Relaxed structures: amorphous SiO2/HfO2 with an oxide layer of 75% Na and 25% Ba

Each slab has the added oxide between SiO2 below and HfO2 above. Learned potentials melted, quenched and relaxed it. DFT then relaxed only its middle, for up to 12 steps.

A slab (Ba2Hf24Na6O101Si24), relaxed in r2SCAN:
157
Lattice="10.5 0 0 0 10.5 0 0 0 29" pbc="T T F"
O 6.726 3.791 5.387
O 4.233 2.712 5.457
O 1.91 1.123 5.846
O 9.252 4.657 5.883
Si 5.255 3.833 6.072
O 4.84 5.424 6.051
O 0.233 6.815 6.2
O 0.331 9.541 6.222
Si 3.357 1.663 6.373
Si 7.985 3.82 6.415
O 4.16 0.255 6.601
O 8.288 2.269 6.733
O 8.543 8.26 6.675
Si 10.364 5.351 6.838
Si 10.164 8.204 6.835
Si 1.011 0.326 6.948
O 1.026 4.237 6.981
O 6.202 9.382 7.074
O 4.175 7.852 7.207
Si 4.406 6.244 7.416
Si 4.647 9.438 7.454
O 10.489 1.35 7.653
O 2.946 2.609 7.654
O 5.408 3.419 7.668
Si 7.622 9.087 7.728
O 7.623 4.59 7.805
O 3.037 5.492 7.807
Si 8.918 1.454 7.971
Si 2.288 4.052 7.982
O 8.337 10.475 8.065
O 1.908 10.267 8.172
O 9.9 5.67 8.37
O 10.433 8.205 8.449
O 5.475 5.844 8.625
Si 6.268 4.406 8.658
O 4.267 9.809 8.995
O 7.386 8.302 9.113
O 8.599 2.178 9.369
Si 10.288 6.881 9.376
Si 2.794 10.285 9.521
O 1.892 4.053 9.557
O 6.634 3.79 10.121
O 1.198 6.561 10.082
O 2.791 1.259 10.208
O 9.161 7.14 10.545
Si 7.938 8.227 10.61
Si 7.853 2.763 10.661
Si 1.769 5.191 10.73
O 2.304 9.247 10.656
O 8.466 9.666 11.067
Na 5.638 5.798 11.405
O 8.909 3.596 11.522
O 3.187 5.418 11.475
O 7.328 1.528 11.567
O 6.721 7.794 11.601
Si 2.261 1.722 11.683
O 0.673 2.091 11.674
O 0.686 4.707 11.822
Si 10.353 3.39 12.248
Si 2.768 9.302 12.235
Si 8.03 0.179 12.29
O 3.064 2.941 12.337
O 4.369 8.961 12.252
O 2.613 0.433 12.638
Si 5.853 8.59 12.838
O 5.128 4.362 12.927
Si 3.548 4.482 12.855
O 6.659 10.028 12.991
O 9.214 0.263 13.298
O 1.868 8.523 13.261
Na 10.08 8.441 13.528
Ba 5.417 2.015 13.826
O 10.178 3.335 13.832
O 2.789 4.976 14.141
O 5.806 7.673 14.091
Na 3.388 7.158 14.552
O 7.664 2.523 14.679
Si 9.108 3.011 15.083
Ba 1.642 0.017 15.19
Na 8.176 0.12 15.325
Na 7.298 6.827 15.527
Na 1.434 4.12 15.677
O 3.839 1.412 15.798
O 9.15 8.633 15.826
O 9.872 1.744 15.851
O 9.225 4.369 15.979
O 3.307 8.867 16.085
O 8.285 6.58 17.537
Hf 4.346 1.684 17.587
O 3.087 3.426 17.607
O 5.609 3.37 17.614
O 3.005 6.53 17.596
O 5.563 6.685 17.552
Hf 4.209 8.324 17.629
Hf 9.526 8.276 17.638
O 0.364 10.153 17.622
O 0.456 3.302 17.709
O 0.297 6.624 17.66
O 5.222 10.211 17.736
Hf 9.737 1.481 17.825
O 8.115 0.341 17.957
Hf 9.465 4.904 17.969
Hf 4.231 5.021 18.091
O 8.474 2.972 18.286
O 2.781 1.242 18.866
Hf 6.934 6.786 19.111
O 8.013 8.53 19.067
O 2.792 8.601 19.07
Hf 1.742 3.237 19.177
Hf 6.813 3.37 19.238
Hf 1.642 6.702 19.16
Hf 6.669 10.126 19.15
Hf 1.532 10.145 19.259
O 8.018 5.062 19.455
O 5.814 1.53 19.615
O 2.848 4.982 19.576
O 0.302 1.461 19.659
O 0.322 4.962 19.653
O 5.522 5.019 19.672
O 0.311 8.418 19.659
O 5.544 8.401 19.651
O 1.485 3.228 21.321
O 6.735 3.23 21.32
O 1.482 6.718 21.322
O 6.734 6.72 21.322
O 1.481 10.219 21.318
O 6.731 10.223 21.317
O 4.207 3.22 21.521
O 9.456 3.222 21.515
O 4.205 6.718 21.521
O 9.455 6.721 21.518
O 4.202 10.216 21.515
O 9.454 10.222 21.509
Hf 0.069 1.471 21.801
Hf 5.316 1.468 21.802
Hf 0.071 4.971 21.805
Hf 5.322 4.97 21.808
Hf 0.068 8.47 21.801
Hf 5.317 8.468 21.804
Hf 2.733 3.217 22.908
Hf 7.983 3.22 22.905
Hf 2.731 6.715 22.91
Hf 7.983 6.721 22.907
Hf 2.73 10.214 22.905
Hf 7.982 10.22 22.901
O 1.434 1.472 23.274
O 3.875 1.462 23.328
O 6.686 1.474 23.274
O 9.127 1.468 23.326
O 1.438 4.97 23.283
O 3.881 4.966 23.334
O 6.689 4.973 23.284
O 9.13 4.969 23.328
O 1.434 8.467 23.277
O 3.876 8.468 23.332
O 6.686 8.475 23.276
O 9.127 8.474 23.326

A slab (Ba2Hf24Na6O101Si24), relaxed in r2SCAN:
157
Lattice="10.5 0 0 0 10.5 0 0 0 29" pbc="T T F"
O 2.177 1.953 5.143
O 4.917 3.121 5.405
O 10.025 1.533 5.561
O 7.594 2.522 5.657
O 1.139 9.95 5.663
O 7.888 10.375 5.79
Si 1.027 1.058 5.921
Si 3.613 2.255 5.916
O 4.228 0.771 6.09
Si 8.544 1.323 6.205
Si 6.32 3.353 6.242
O 6.665 4.953 6.249
O 7.317 7.693 6.187
O 0.892 7.412 6.401
O 9.104 5.886 6.522
O 3.289 8.769 6.541
O 0.946 4.78 6.744
Si 1.653 8.799 6.71
Si 7.544 6.204 6.829
Si 7.343 9.203 6.79
Si 0.102 6.146 7.051
Si 4.272 9.977 7.059
O 3.107 3.1 7.216
O 5.803 9.532 7.181
O 1.308 1.248 7.526
O 6.145 2.661 7.72
O 8.712 1.345 7.85
Si 2.081 4.221 7.751
O 3.034 5.487 8.106
O 8.376 9.32 8.07
O 1.35 9.315 8.251
O 3.615 0.023 8.444
O 7.179 6.339 8.408
Si 2.012 0.276 8.638
O 10.498 6.438 8.631
Si 8.544 0.18 8.974
O 1.337 3.532 8.991
O 4.866 7.005 9.168
Si 6.408 2.27 9.303
Si 3.459 6.227 9.515
O 7.035 0.728 9.569
Si 6.332 6.668 9.717
O 7.598 3.195 9.861
O 1.754 0.631 10.149
O 9.616 0.213 10.162
Si 10.307 6.096 10.199
O 2.582 7.306 10.245
O 5.112 2.559 10.284
O 3.935 4.974 10.428
O 9.003 5.192 10.385
O 6.745 8.006 10.545
Si 1.275 3.577 10.591
Na 4.221 8.933 10.57
O 6.468 5.413 10.746
Si 7.733 4.406 10.917
O 0.944 5.14 10.898
Si 0.39 0.856 11
O 0.151 2.481 11.039
O 10.094 7.45 11.059
Si 4.176 3.597 11.207
O 2.63 3.039 11.284
Na 8.041 0.918 12.147
Si 6.976 8.143 12.177
Na 1.741 7.134 12.302
O 8.311 9.162 12.314
O 0.592 0.203 12.424
O 7.748 3.746 12.402
Si 9.337 7.81 12.474
O 4.637 3.837 12.735
O 7.945 6.87 12.655
O 5.645 8.488 12.932
O 9.873 4.716 13.402
O 9.484 2.044 13.521
O 10.391 7.846 13.624
Si 8.819 3.495 13.655
O 1.951 5.391 13.671
O 2.843 1.898 13.88
Hf 0.945 1.446 14.046
Na 6.512 5.268 14.229
Hf 3.243 3.879 14.28
Si 0.601 4.936 14.438
O 1.141 3.412 14.837
O 8.079 3.62 15.063
O 4.064 5.553 15.365
Ba 4.907 8.136 15.497
O 0.816 0.729 15.822
O 0.132 5.674 15.772
O 7.133 6.952 15.799
Ba 9.395 8.457 15.862
O 3.464 3.301 16.25
Na 5.224 2.054 16.579
O 7.249 1.056 16.791
O 3.377 0.624 16.953
Hf 1.861 2.167 17.021
Hf 8.229 2.854 17.053
O 10.311 2.973 17.059
O 6.416 4.033 17.088
Hf 3.551 5.198 17.294
Hf 7.171 5.847 17.448
O 2.116 6.625 17.459
Hf 0.069 4.97 17.689
O 5.148 6.593 17.651
O 9.155 6.819 17.672
O 1.91 4.096 17.97
O 8.647 4.508 18.149
O 5.554 9.392 18.555
Na 10.389 0.256 18.742
Hf 7.083 0.367 18.669
O 8.335 9.317 18.677
Hf 3.768 0.182 18.802
O 1.952 1.462 18.909
O 8.569 1.806 18.896
O 5.302 1.54 18.957
O 0.367 8.611 19.233
Hf 1.857 7.337 19.326
Hf 5.13 7.551 19.405
Hf 9.107 7.669 19.435
O 3.332 8.7 19.392
O 7.062 6.603 19.457
O 0.191 5.968 19.578
O 3.635 5.985 19.574
O 0.088 3.422 20.435
O 3.592 3.353 20.518
O 7.062 3.43 20.515
O 7.083 0.789 20.743
O 3.586 0.817 20.768
O 0.042 0.947 20.821
Hf 1.788 2.334 20.898
Hf 5.334 2.381 20.939
Hf 8.872 2.368 20.904
O 1.825 6.795 21.344
O 5.327 6.794 21.338
O 8.839 6.791 21.343
Hf 0.097 5.257 21.542
Hf 3.597 5.26 21.541
Hf 7.102 5.258 21.54
O 1.846 4.272 22.039
O 5.347 4.274 22.038
O 8.846 4.268 22.048
O 1.83 9.365 22.02
O 5.335 9.367 22.009
O 8.83 9.361 22.023
Hf 0.076 10.464 22.568
Hf 3.577 10.466 22.558
Hf 7.078 10.466 22.569
O 1.836 1.302 22.723
O 5.334 1.302 22.725
O 8.837 1.298 22.741
Hf 1.833 7.697 23.149
Hf 5.334 7.702 23.144
Hf 8.836 7.694 23.151
O 0.087 6.443 23.288
O 3.586 6.447 23.281
O 7.087 6.449 23.279
O 0.082 8.884 23.869
O 3.589 8.888 23.861
O 7.076 8.887 23.869

A slab (Ba2Hf24Na6O101Si24), relaxed in r2SCAN:
157
Lattice="10.5 0 0 0 10.5 0 0 0 28" pbc="T T F"
O 7.251 0.693 5.025
O 4.544 0.043 5.108
O 0.292 7.362 5.056
O 9.718 9.804 5.14
O 3.735 7.748 5.25
O 1.915 9.595 5.18
O 5.562 2.706 5.498
O 0.119 4.393 5.473
Si 0.486 8.895 5.625
Si 3.477 9.357 5.63
Si 5.759 1.071 5.662
Si 8.717 0.44 5.756
O 9.642 1.796 5.755
O 4.323 5.068 5.755
Si 0.344 5.976 5.952
Si 3.5 6.407 6.212
Si 5.507 4.121 6.37
O 1.92 6.02 6.429
Si 10.071 3.192 6.467
O 6.832 5.11 6.502
O 9.479 6.137 6.881
O 8.721 3.647 7.232
O 8.28 10.356 7.228
O 5.866 0.78 7.258
O 0.529 8.757 7.259
O 3.595 9.379 7.259
Si 8.234 5.179 7.369
O 4.152 6.838 7.639
O 6.113 8.684 7.644
O 0.654 3.058 7.683
O 5.189 3.599 7.878
Si 6.819 10.139 7.911
Si 4.563 8.34 8.063
O 0.574 0.648 8.255
Na 4.017 1.467 8.387
Si 0.458 9.596 8.631
O 8.07 5.544 8.915
Si 0.802 2.073 8.996
Si 4.918 4.377 9.381
O 9.551 9.379 9.446
O 5.657 5.81 9.491
O 7.12 10.377 9.464
O 4.555 8.469 9.63
O 1.592 9.095 9.644
O 2.275 2.063 9.698
O 3.393 4.543 9.829
O 7.47 7.873 9.947
Na 7.863 2.115 9.993
Si 7.123 6.305 9.996
O 10.141 2.255 10.098
O 5.729 3.227 10.224
Si 8.162 9.295 10.239
O 3.993 0.338 10.369
O 2.013 6.681 10.419
O 0.819 4.41 10.728
Si 2.283 5.173 10.968
Si 1.671 8.158 11.038
Si 4.3 9.34 10.961
Si 2.929 1.372 11.112
Si 10.26 3.341 11.409
O 8.657 3.808 11.374
O 7.256 5.909 11.524
O 3.086 8.669 11.746
O 6.477 1.341 11.83
Si 5.565 2.669 11.776
O 8.148 9.853 11.752
O 3.976 2.399 11.914
O 5.574 9.387 11.922
O 0.464 8.241 12.032
O 1.928 0.754 12.095
Si 7.683 4.615 12.415
O 2.732 5.064 12.474
Si 6.752 10.359 12.563
O 6.273 3.79 12.701
O 0.094 2.787 12.811
Na 0.037 0.013 12.91
Na 2.148 2.828 13.571
O 8.358 5.133 13.735
Ba 0.626 6.3 13.967
O 6.737 10.356 14.105
Na 4.172 6.03 14.493
Ba 3.875 9.964 14.774
O 2.514 7.538 15.052
O 2.743 1.623 15.225
O 6.047 7.216 15.298
Hf 7.672 6.152 15.404
O 9.277 7.356 15.38
Na 7.546 10.12 16.386
O 7.299 4.557 16.532
O 7.843 1.847 16.587
O 4.9 0.805 16.75
O 0.799 3.469 16.846
O 0.602 0.949 16.851
O 0.751 6.12 16.856
Hf 2.439 2.197 17.029
O 4.242 3.35 16.998
O 4.17 6.048 16.956
Hf 2.494 7.266 17.011
Hf 9.615 2.294 17.318
Hf 6.049 2.416 17.334
O 3.905 8.72 17.294
O 7.741 6.918 17.351
Hf 5.675 7.523 17.362
Hf 9.765 7.636 17.365
O 9.328 9.474 17.742
O 1.15 8.526 17.834
O 6.227 9.187 18.165
O 9.349 3.951 18.462
Hf 0.79 4.86 18.496
Hf 7.691 5.16 18.534
Hf 0.539 10.323 18.492
Hf 4.624 10.332 18.476
O 2.581 0.744 18.619
Hf 4.168 4.76 18.561
O 2.442 3.678 18.756
O 6.096 3.884 18.757
O 2.489 6.237 18.933
O 5.887 1.319 19.001
O 9.707 1.323 19.009
O 5.861 6.359 18.985
O 9.605 6.403 18.985
O 0.761 5.183 20.64
O 4.261 5.181 20.638
O 7.758 5.184 20.641
O 0.762 10.434 20.637
O 4.259 10.43 20.639
O 7.758 10.433 20.636
O 0.761 2.46 20.833
O 4.26 2.457 20.833
O 7.759 2.459 20.832
O 0.759 7.709 20.831
O 4.26 7.706 20.833
O 7.759 7.708 20.832
Hf 2.509 1.343 21.124
Hf 6.009 1.343 21.123
Hf 9.51 1.346 21.12
Hf 2.508 6.592 21.121
Hf 6.009 6.592 21.124
Hf 9.509 6.594 21.124
Hf 0.761 3.929 22.224
Hf 4.261 3.928 22.222
Hf 7.76 3.928 22.223
Hf 0.761 9.179 22.22
Hf 4.26 9.176 22.222
Hf 7.76 9.179 22.22
O 6.01 2.779 22.649
O 9.51 2.78 22.648
O 2.511 5.22 22.595
O 6.007 5.219 22.596
O 9.51 5.222 22.597
O 2.509 8.028 22.646
O 6.01 8.029 22.649
O 9.51 8.031 22.648
O 2.509 10.469 22.596
O 6.01 10.47 22.595
O 9.509 10.472 22.589
O 2.51 2.779 22.65

A slab (Ba2Hf24Na6O101Si24), relaxed in r2SCAN:
157
Lattice="10.5 0 0 0 10.5 0 0 0 28" pbc="T T F"
O 6.674 5.241 5.115
O 9.338 4.465 5.255
O 8.583 6.984 5.344
O 5.724 2.921 5.359
O 5.652 0.36 5.488
O 0.932 2.723 5.631
O 3.814 4.537 5.57
O 0.122 8.522 5.587
O 7.84 9.416 5.583
Si 8.158 5.497 5.744
O 5.369 8.294 5.735
O 1.144 0.239 5.829
Si 5.435 4.437 5.814
O 3.397 1.702 5.922
O 3.029 6.829 5.951
Si 9.041 8.372 6.001
Si 5.002 1.686 6.105
Si 6.322 9.556 6.149
Si 0.051 3.935 6.209
Si 1.845 1.586 6.332
O 1.177 5.092 6.431
Si 1.333 9.261 6.433
Si 2.759 5.348 6.533
O 2.973 9.179 6.476
Si 4.019 7.942 6.567
O 5.596 4.886 7.376
O 8.157 5.403 7.372
O 9.838 3.473 7.604
O 8.956 8.503 7.622
O 5.412 1.902 7.65
O 6.14 9.698 7.767
O 1.737 1.59 7.951
O 4.577 7.365 8.003
O 0.969 8.95 7.99
O 3.217 5.222 8.115
Si 8.679 4.283 8.422
Si 4.744 5.787 8.429
Si 9.995 9.21 8.635
O 9.903 0.354 8.685
O 7.448 3.324 8.88
Si 6.125 2.427 8.994
Si 0.711 1.273 9.171
Si 5.732 10.15 9.257
O 4.099 10.351 9.351
O 6.522 1.008 9.687
O 9.411 4.835 9.743
O 4.995 3.231 9.759
O 0.336 2.592 9.946
O 5.165 5.718 9.973
O 9.773 8.499 10.062
O 1.637 0.326 10.172
O 6.117 9.11 10.439
Si 3.196 0.367 10.604
Si 10.366 3.93 10.784
Ba 2.027 7.714 10.845
Si 5.081 4.331 10.971
O 1.164 4.918 11.024
O 3.757 1.641 11.417
O 3.646 4.391 11.676
Si 9.364 8.647 11.682
O 8.234 9.861 11.813
Si 6.616 9.579 11.926
O 3.441 9.874 11.936
O 6.227 4.062 12.008
O 9.608 3.495 12.073
Si 2.236 4.853 12.315
O 8.548 7.339 12.274
O 0.264 8.81 12.378
O 5.867 0.407 12.488
Na 8.151 5.087 12.527
Na 7.981 2.11 12.629
Si 4.247 0.705 12.729
O 2.434 6.362 12.816
O 6.305 8.375 12.972
O 1.708 3.849 13.421
Si 7.63 7.63 13.661
Na 4.34 7.32 13.927
O 3.835 1.269 14.111
Ba 0.956 0.027 14.238
Na 5.11 3.408 14.199
O 7.113 6.299 14.368
O 9.404 1.989 14.497
O 9.631 5.186 14.456
Na 0.865 6.942 14.452
O 8.425 8.666 14.578
O 2.641 8.631 14.717
Hf 0.255 3.529 14.779
O 7.122 3.408 15.376
O 1.514 2.134 15.569
Hf 8.132 5.148 15.804
Hf 8.238 1.858 16.191
O 7.157 0.088 16.275
O 4.67 7.22 16.28
O 9.721 0.109 16.443
O 4.28 3.349 16.403
O 4.441 0.032 16.483
O 1.11 4.62 16.509
Hf 3.244 8.712 16.529
O 9.341 3.574 16.59
Na 3.138 5.412 16.62
O 9.159 7.022 16.578
Hf 8.461 9.02 16.593
Hf 3.135 1.663 16.67
O 1.957 10.266 16.941
O 1.847 7.372 17.209
O 6.805 5.345 17.432
O 6.869 2.025 17.832
Hf 5.808 0.102 17.9
Hf 5.584 3.604 17.896
O 6.961 8.639 17.88
Hf 0.33 3.553 17.99
Hf 0.122 7.008 17.973
Hf 5.638 7.014 17.986
Hf 0.446 0.319 18.059
O 1.714 2.018 18.159
O 9.634 1.839 18.449
O 9.866 8.89 18.38
O 4.422 1.763 18.462
O 4.456 5.332 18.509
O 4.435 8.788 18.477
O 9.863 5.277 18.584
O 0.381 0.075 20.125
O 5.629 0.066 20.121
O 0.375 3.583 20.122
O 5.623 3.569 20.116
O 0.383 7.089 20.133
O 5.631 7.065 20.124
O 3.1 0.073 20.318
O 8.35 0.073 20.321
O 3.094 3.572 20.309
O 8.347 3.579 20.316
O 3.101 7.075 20.321
O 8.353 7.077 20.328
Hf 4.21 1.823 20.598
Hf 9.46 1.828 20.602
Hf 4.214 5.322 20.599
Hf 9.465 5.327 20.612
Hf 4.216 8.823 20.604
Hf 9.469 8.828 20.616
Hf 1.627 0.076 21.71
Hf 6.876 0.071 21.709
Hf 1.626 3.576 21.706
Hf 6.872 3.572 21.704
Hf 1.632 7.077 21.716
Hf 6.877 7.07 21.712
O 0.326 1.835 22.076
O 2.77 1.827 22.128
O 5.575 1.823 22.075
O 8.017 1.824 22.127
O 0.334 5.332 22.086
O 2.776 5.322 22.127
O 5.579 5.315 22.078
O 8.022 5.32 22.137
O 0.332 8.835 22.096
O 2.775 8.828 22.133
O 5.58 8.819 22.082
O 8.022 8.824 22.139

A slab (Ba2Hf24Na6O101Si24), relaxed in r2SCAN:
157
Lattice="10.5 0 0 0 10.5 0 0 0 28" pbc="T T F"
O 9.456 5.36 5.029
O 4.896 7.964 5.025
O 6.75 5.894 5.051
O 4.37 0.25 5.326
O 0.571 7.324 5.326
O 1.628 4.806 5.412
O 2.514 9.02 5.427
O 4.18 5.397 5.483
Si 5.356 6.507 5.644
Si 4.083 9.208 5.75
O 6.089 2.103 5.792
O 3.513 2.834 5.771
Si 0.357 5.767 5.765
O 0.042 10.028 5.78
Si 8.049 5.33 5.856
Si 1.043 8.726 5.986
Si 4.574 1.642 6.144
Si 3.06 4.377 6.084
O 7.927 3.803 6.365
O 8.487 1.21 6.561
Si 7.349 2.369 6.773
Si 9.803 0.37 6.984
O 8.207 6.273 7.177
O 5.62 6.753 7.227
O 4.476 9.098 7.33
O 0.142 5.611 7.386
O 1.114 8.47 7.578
O 4.504 1.344 7.748
O 0.369 1.413 7.688
Na 0.838 3.596 7.671
O 2.906 4.525 7.708
O 9.441 9.755 8.112
Si 4.758 7.742 8.164
O 6.78 2.412 8.309
Si 9.351 6.058 8.291
O 3.315 7.041 8.331
Si 0.017 8.71 8.736
Si 5.217 2.314 8.878
Si 3.626 5.36 8.981
O 9.619 7.415 9.092
O 4.502 3.705 9.205
O 5.763 8.426 9.292
Si 0.679 1.571 9.391
O 8.974 4.917 9.358
O 5.064 5.983 9.608
O 1.064 3.039 9.689
O 1.961 0.635 9.926
O 9.807 1.098 10.149
O 0.817 8.92 10.125
O 5.049 1.498 10.284
O 2.642 5.341 10.309
O 3.604 9.018 10.419
Si 2.154 9.699 10.661
Na 2.937 2.853 10.813
Si 5.175 8.693 10.76
Si 8.614 4.819 10.96
O 6.987 4.967 11.124
Si 5.647 5.832 11.097
O 7.416 1.314 11.208
Si 8.952 1.709 11.386
O 9.035 3.325 11.491
Si 5.885 1.02 11.593
O 5.752 7.393 11.627
O 5.8 9.883 11.645
Si 2.921 5.542 11.91
O 9.286 5.88 11.904
O 4.547 5.137 12.072
O 2.072 9.698 12.284
O 2.84 7.106 12.368
Ba 8.706 8.264 12.446
O 9.51 1.014 12.725
O 2.199 4.47 12.822
O 5.285 1.658 12.934
Si 1.978 8.268 13.135
O 0.468 7.819 13.282
Na 4.161 3.629 13.782
Ba 10.345 4.419 13.914
O 7.436 0.395 14.242
Si 9.038 0.636 14.294
O 9.654 9.677 14.547
O 2.39 8.567 14.666
Na 1.991 0.624 14.996
Hf 5.728 1.218 14.988
O 9.785 1.822 15.112
O 9.904 6.585 15.236
O 3.819 2.031 15.309
Hf 0.37 8.345 15.487
O 6.668 2.649 15.722
Na 3.309 6.696 15.96
O 0.171 4.048 16.617
O 0.943 9.995 16.674
O 7.999 5.527 16.848
O 5.297 0.576 16.922
O 1.301 7.065 16.869
O 5.233 6.454 16.976
Hf 10.111 2.098 17.137
Hf 9.894 5.806 17.113
O 8.489 0.625 17.173
Hf 3.687 2.4 17.291
O 8.932 8.094 17.314
O 1.695 1.907 17.433
O 3.3 4.297 17.398
Hf 7.037 7.071 17.535
Hf 7.078 2.182 17.712
O 8.71 3.108 18.078
O 5.425 3.245 18.22
Hf 1.611 0.046 18.506
Hf 4.837 5.186 18.544
O 6.735 8.92 18.476
O 3.146 9.043 18.496
Hf 8.819 9.722 18.582
Hf 5.063 10.034 18.71
Na 1.436 4.115 18.78
Hf 1.636 7.494 18.76
O 10.298 0.954 19.022
O 3.507 1.056 19.019
O 0.091 6.17 19.042
O 0.262 8.963 18.975
O 6.677 0.879 19.196
O 6.618 6.127 19.165
O 3.26 6.289 19.188
O 1.577 4.907 20.792
O 5.084 4.908 20.794
O 8.578 4.905 20.796
O 1.577 10.157 20.792
O 5.087 10.157 20.793
O 8.578 10.155 20.796
O 1.576 2.181 20.984
O 5.079 2.182 20.986
O 8.576 2.18 20.992
O 1.579 7.432 20.984
O 5.081 7.432 20.987
O 8.579 7.431 20.99
Hf 3.329 1.068 21.276
Hf 6.828 1.065 21.281
Hf 10.326 1.066 21.278
Hf 3.329 6.318 21.276
Hf 6.83 6.315 21.279
Hf 10.328 6.317 21.277
Hf 1.578 3.652 22.374
Hf 5.079 3.652 22.376
Hf 8.577 3.651 22.379
Hf 1.58 8.902 22.374
Hf 5.082 8.902 22.376
Hf 8.581 8.901 22.379
O 3.327 4.944 22.745
O 10.327 4.944 22.75
O 3.33 10.194 22.744
O 3.326 2.504 22.8
O 6.825 2.501 22.806
O 10.329 2.503 22.803
O 6.828 4.942 22.753
O 3.329 7.754 22.801
O 6.83 7.751 22.805
O 10.332 7.753 22.802
O 6.829 10.192 22.755
O 10.329 10.194 22.751

A slab (Ba2Hf24Na6O101Si24), relaxed in r2SCAN:
157
Lattice="10.5 0 0 0 10.5 0 0 0 28" pbc="T T F"
O 3.771 7.743 5.007
O 9.585 5.311 5.11
O 9.465 2.635 5.233
O 9.933 0.17 5.285
O 1.26 6.575 5.284
O 5.697 9.625 5.287
O 1.648 9.165 5.385
O 7.476 1.032 5.648
Si 2.315 7.725 5.703
O 9.752 8.157 5.663
Si 10.224 6.617 5.848
O 6.062 6.858 5.778
Si 5.131 8.196 5.794
Si 9.016 1.282 6.001
O 4.958 1.707 5.984
Si 9.757 3.975 6.038
Si 0.182 9.459 6.001
Si 6.038 0.501 6.11
O 5.662 4.224 6.352
O 0.708 3.971 6.756
Si 4.71 3.021 6.922
O 3.136 3.356 6.95
Si 5.891 5.716 6.952
O 8.655 4.036 7.227
O 2.402 7.455 7.313
O 9.818 6.382 7.42
O 4.741 8.423 7.365
O 9.345 1.273 7.622
O 0.458 9.829 7.577
O 6.136 0.165 7.67
Si 1.774 3.389 7.821
O 4.539 5.926 7.844
O 7.151 5.95 7.941
Si 8.667 5.42 8.061
Si 3.788 7.325 8.12
O 1.317 1.88 8.252
Si 0.189 0.711 8.41
O 5.104 2.772 8.466
O 2.077 4.408 9.09
Si 6.28 0.074 9.316
O 8.956 5.251 9.629
O 3.309 6.863 9.609
O 7.796 10.03 9.693
O 0.13 0.344 9.935
O 5.266 9.443 9.938
Si 4.698 2.583 10.006
Si 3.125 5.266 10.047
O 5.997 1.491 10.222
O 4.398 4.2 10.301
O 3.504 1.837 10.81
O 8.626 7.61 10.845
Si 8.241 9.186 11.027
Si 8.765 5.961 11.084
O 5.514 7.063 11.229
Si 5.349 8.689 11.419
Si 10.375 0.797 11.474
Na 7.631 2.939 11.506
O 2.585 5.6 11.558
O 9.6 2.133 11.681
O 7.316 5.324 11.676
O 9.444 9.923 11.887
O 6.883 9.197 11.962
O 9.869 5.53 12.107
O 1.362 0.994 12.19
Si 2.812 1.774 12.329
Si 6.012 6.038 12.388
O 4.23 8.959 12.465
O 2.552 3.396 12.736
O 4.867 4.883 12.788
Si 3.217 4.889 12.887
Na 0.871 6.8 13.165
O 3.666 1.327 13.556
Ba 0.081 3.455 13.733
O 7.778 3.048 13.805
O 6.41 6.729 13.779
Na 8.085 5.213 14.041
Na 4.935 10.263 13.98
O 2.747 5.674 14.209
Na 4.2 7.563 14.197
Ba 8.35 8.643 14.301
Na 5.11 2.924 14.452
O 6.663 0.781 14.7
O 9.415 1.035 14.672
Si 7.952 1.771 14.725
O 9.753 6.493 14.714
O 1.014 4.694 16.286
O 4.666 4.671 16.298
O 4.53 9.942 16.305
O 1.129 9.983 16.349
O 1.135 1.99 16.395
O 7.926 2.152 16.364
O 8.024 4.847 16.371
O 1.224 7.22 16.447
O 4.544 7.184 16.375
O 4.546 1.941 16.468
O 7.867 7.376 16.485
Hf 2.8 5.845 16.584
Hf 9.875 6.02 16.587
O 8.109 10.084 16.555
Hf 9.962 0.648 16.723
Hf 6.242 0.621 16.807
Hf 2.826 0.669 16.794
Hf 6.294 5.948 16.801
Hf 4.581 3.342 17.929
Hf 1.037 3.357 17.905
Hf 1.115 8.549 17.939
Hf 4.529 8.515 17.929
Hf 8.08 3.442 17.955
Hf 8.095 8.634 18.013
O 2.815 4.444 18.063
O 9.819 4.459 18.145
O 6.312 4.486 18.234
O 2.841 9.72 18.209
O 6.252 9.66 18.206
O 9.909 9.702 18.188
O 9.79 1.932 18.319
O 9.819 7.214 18.334
O 2.809 1.918 18.395
O 6.326 1.935 18.387
O 2.868 7.136 18.371
O 6.231 7.148 18.431
O 1.058 3.066 20.061
O 4.564 3.065 20.055
O 8.062 3.067 20.058
O 1.063 8.317 20.071
O 4.565 8.318 20.071
O 8.066 8.32 20.072
O 1.062 0.539 20.258
O 4.563 0.538 20.258
O 8.063 0.539 20.265
O 1.064 5.791 20.259
O 4.564 5.791 20.254
O 8.063 5.794 20.26
Hf 2.813 1.655 20.541
Hf 6.312 1.654 20.543
Hf 9.812 1.657 20.547
Hf 2.814 6.908 20.552
Hf 6.313 6.909 20.551
Hf 9.814 6.909 20.553
Hf 1.062 4.32 21.645
Hf 4.563 4.318 21.64
Hf 8.061 4.318 21.643
Hf 1.063 9.573 21.654
Hf 4.562 9.572 21.655
Hf 8.063 9.571 21.658
O 2.814 3.027 22.01
O 6.311 3.024 22.012
O 9.809 3.026 22.018
O 2.813 8.279 22.025
O 6.314 8.276 22.027
O 9.816 8.279 22.028
O 2.813 0.222 22.076
O 6.309 0.22 22.079
O 9.814 0.222 22.079
O 2.814 5.467 22.073
O 6.31 5.466 22.072
O 9.812 5.467 22.073
